Relaxed structures from a DFT study of an adatom of Au on free-standing monolayer MoS2 (2H) under 4% biaxial tension

They can include metastable forms and reference structures, such as a clean host or a free molecule. Learned potentials proposed many of the starting structures, and made any amorphous part.

A slab (AuMo36S72, charge -1), relaxed in rev-vdW-DF2:
109
Lattice="19.7809 0 0 -9.8905 17.1308 0 0 0 19" pbc="T T F"
S 3.299 1.899 6.941
S 6.595 1.9 6.944
S 9.891 1.9 6.944
S 13.188 1.9 6.943
S 1.645 4.763 6.942
S 4.944 4.759 6.942
S 8.243 4.757 6.942
S 11.541 4.759 6.942
S 14.84 4.763 6.942
S 3.294 7.617 6.944
S 6.592 7.616 6.942
S 9.893 7.616 6.942
S 13.192 7.617 6.944
S -4.942 10.471 6.949
S 1.647 10.471 6.949
S 4.942 10.471 6.944
S 8.243 10.471 6.942
S 11.544 10.472 6.944
S 6.59 13.326 6.943
S 9.896 13.326 6.942
S -1.647 16.177 6.949
S -0.009 1.899 6.959
S 16.495 1.898 6.958
S -1.648 4.748 6.963
S -3.293 7.611 6.952
S -0.002 7.611 6.952
S -1.647 10.47 6.952
S -6.594 13.329 6.952
S -3.296 13.325 6.952
S 0.002 13.325 6.951
S 3.3 13.329 6.952
S -8.252 16.186 6.963
S -4.949 16.179 6.952
S 1.654 16.179 6.952
S 4.956 16.185 6.962
S 8.243 16.191 6.958
Mo 3.296 0.005 8.481
Mo 6.594 -0.001 8.475
Mo 9.892 0 8.476
Mo 13.191 0.004 8.481
Mo 16.493 0.006 8.502
Mo 19.771 0.006 8.503
Mo 18.133 2.845 8.503
Mo 1.652 2.858 8.453
Mo 4.947 2.854 8.469
Mo 8.243 2.854 8.471
Mo 11.538 2.854 8.469
Mo 14.836 2.858 8.456
Mo 0.003 5.708 8.481
Mo 3.296 5.713 8.469
Mo 6.594 5.711 8.468
Mo 9.892 5.711 8.468
Mo 13.189 5.713 8.469
Mo 16.482 5.708 8.481
Mo -4.943 8.567 8.476
Mo -1.647 8.567 8.48
Mo 1.648 8.567 8.476
Mo 4.944 8.567 8.471
Mo 8.243 8.567 8.468
Mo 11.542 8.567 8.471
Mo -6.591 11.423 8.476
Mo -3.295 11.422 8.479
Mo 0 11.422 8.479
Mo 3.297 11.422 8.476
Mo 6.592 11.421 8.469
Mo 9.893 11.421 8.469
Mo -4.944 14.277 8.479
Mo -1.647 14.276 8.479
Mo 1.649 14.277 8.48
Mo 4.95 14.277 8.481
Mo 8.244 14.275 8.455
Mo 11.536 14.276 8.481
S 3.294 1.911 10.002
S 6.594 1.905 10
S 9.892 1.905 10.001
S 13.191 1.91 10.002
S 16.5 1.895 10.048
S -1.647 4.763 10.019
S 1.653 4.754 10.002
S 4.945 4.759 9.994
S 8.243 4.76 9.996
S 11.54 4.759 9.995
S 14.832 4.755 10.003
S -3.297 7.614 10.006
S 0.002 7.614 10.006
S 3.298 7.614 10
S 6.595 7.614 9.996
S 9.891 7.614 9.996
S 13.188 7.614 10
S -4.945 10.47 10.004
S -1.647 10.47 10.007
S 1.65 10.47 10.004
S 4.947 10.47 10
S 8.243 10.47 9.995
S 11.539 10.47 10
S -6.594 13.325 10.006
S -3.296 13.325 10.007
S 0.001 13.325 10.007
S 3.299 13.324 10.006
S 6.601 13.324 10.002
S 9.885 13.323 10.003
S -8.238 16.178 10.019
S -4.945 16.182 10.006
S -1.647 16.181 10.004
S 1.65 16.182 10.006
S 4.943 16.178 10.02
S 8.243 16.198 10.048
S -0.017 1.894 10.05
Au 18.147 0.956 12.059
